Relaxed structures from a DFT study of these cases:
- RuO4 adsorbed on a disordered RuO2 layer on Ru(0001), with 3.8 OH per nm² (a model of ruthenium's native oxide)
- the reaction O-H* + RuO4 → O-RuO3(OH)* on a disordered RuO2 layer on Ru(0001), with 3.8 OH per nm² (a model of ruthenium's native oxide)
- the reaction RuO4 → RuO3* + O* on a disordered RuO2 layer on Ru(0001), with 3.8 OH per nm² (a model of ruthenium's native oxide)
- the reaction O-H* + RuO4 → O* and (RuO4·H)* on a disordered RuO2 layer on Ru(0001), with 3.8 OH per nm² (a model of ruthenium's native oxide)

They can include metastable forms and reference structures, such as a clean host or a free molecule. Learned potentials proposed many of the starting structures, and made any amorphous part.

A slab (H6O35Ru91, net moment 4.9 μB), relaxed in r2SCAN+rVV10 with the first 25 atoms held:
132
Lattice="13.485 0 0 -6.7425 11.6784 0 0 0 27.5" pbc="T T F"
Ru 1.348 0.779 6
Ru 4.045 0.779 6
Ru 6.742 0.779 6
Ru 9.439 0.779 6
Ru 12.136 0.779 6
Ru 0 3.114 6
Ru 2.697 3.114 6
Ru 5.394 3.114 6
Ru 8.091 3.114 6
Ru 10.788 3.114 6
Ru -1.349 5.45 6
Ru 1.348 5.45 6
Ru 4.045 5.45 6
Ru 6.742 5.45 6
Ru 9.439 5.45 6
Ru -2.697 7.786 6
Ru 0 7.786 6
Ru 2.697 7.786 6
Ru 5.394 7.786 6
Ru 8.091 7.786 6
Ru -4.046 10.121 6
Ru -1.349 10.121 6
Ru 1.348 10.121 6
Ru 4.045 10.121 6
Ru 6.742 10.121 6
Ru 8.09 1.523 8.043
Ru 5.386 1.551 8.033
Ru 1.35 3.888 8.043
Ru 6.736 3.888 8.007
Ru 9.432 3.891 8.02
Ru -2.675 6.228 8.023
Ru -0.022 6.24 8.039
Ru 2.72 6.234 8.04
Ru 5.403 6.238 8.048
Ru 8.098 6.254 8.035
Ru 1.353 8.563 8.038
Ru 6.748 8.558 8.03
Ru -5.373 10.921 8.042
Ru 0.008 1.545 8.079
Ru 10.788 1.538 8.069
Ru 2.687 1.572 8.101
Ru -1.354 3.895 8.06
Ru 4.031 3.892 8.052
Ru -4.043 8.556 8.052
Ru -1.349 8.567 8.05
Ru 4.08 8.594 8.075
Ru -2.703 10.902 8.051
Ru -0.005 10.881 8.059
Ru 2.716 10.874 8.081
Ru 5.389 10.922 8.08
Ru 8.133 3.037 10.028
Ru 6.78 5.432 10.043
Ru 9.45 5.438 10.036
Ru 1.333 5.524 10.031
Ru 6.711 0.718 10.116
Ru 5.52 3.055 10.097
Ru 10.738 3.092 10.062
Ru -0.033 3.185 10.088
Ru 4.091 5.477 10.12
Ru -2.702 7.733 10.097
Ru -0.025 7.793 10.111
Ru 2.769 7.783 10.091
Ru 1.253 10.019 10.14
Ru -3.991 10.079 10.118
Ru 6.818 10.256 10.062
Ru 1.331 0.836 10.217
Ru 12.18 0.815 10.201
Ru 4.062 0.894 10.187
Ru 9.423 0.851 10.193
Ru 2.574 3.159 10.219
Ru -1.313 5.437 10.2
Ru 5.419 7.716 10.177
Ru 8.159 7.785 10.159
Ru -1.299 10.114 10.165
Ru 4.242 10.078 10.291
O 2.589 10.747 11.405
O 8.927 2.24 11.7
O -0.699 4.22 11.803
O -2.782 9.828 11.827
O 9.471 5.043 11.938
O 6.033 2.993 11.988
O 6.816 5.207 11.971
O 1.087 6.077 11.984
O 6.708 0.502 12.081
O 4.069 1.395 12.088
O 2.926 7.925 12.077
O 1.357 1.034 12.248
O 2.216 3.467 12.187
O 4.037 5.386 12.222
O 5.596 7.528 12.153
O 8.366 7.607 12.238
O 5.092 10.044 12.227
O 11.945 1.186 12.26
Ru 4.13 3.378 12.295
Ru 6.816 8.989 12.253
Ru 6.551 11.425 12.378
Ru -3.851 11.553 12.373
Ru -0.372 7.481 12.692
Ru -3.082 7.97 12.661
Ru 1.651 9.335 12.661
Ru -2.223 5.437 12.752
Ru -0.829 10.385 12.775
O -5.362 10.303 12.885
Ru 7.433 2.141 12.975
Ru 0.784 4.535 13.165
Ru 8.143 5.773 13.213
Ru 2.556 6.42 13.241
Ru 5.648 5.97 13.335
O -1.528 8.67 13.63
O 10.961 3.765 13.73
O -0.607 5.832 13.808
O -3.503 6.435 13.836
O 1.217 7.81 13.834
O 0.718 10.468 13.83
O -2.412 11.285 13.885
Ru 12.05 2.062 13.98
O 0.112 2.987 14.04
O 8.041 3.859 13.965
O 5.086 4.199 14.213
Ru 9.518 2.647 14.344
O 12.987 0.275 14.4
O 4.174 6.845 14.448
H 5.871 3.726 14.529
O 7.003 6.561 14.541
H -2.684 10.603 14.517
H 8.101 0.285 14.558
O 2.139 4.936 14.638
O 8.053 1.262 14.654
H 5.617 11.396 14.88
O 10.849 1.684 15.325
H 4.075 6.327 15.258
H 1.644 5.312 15.381
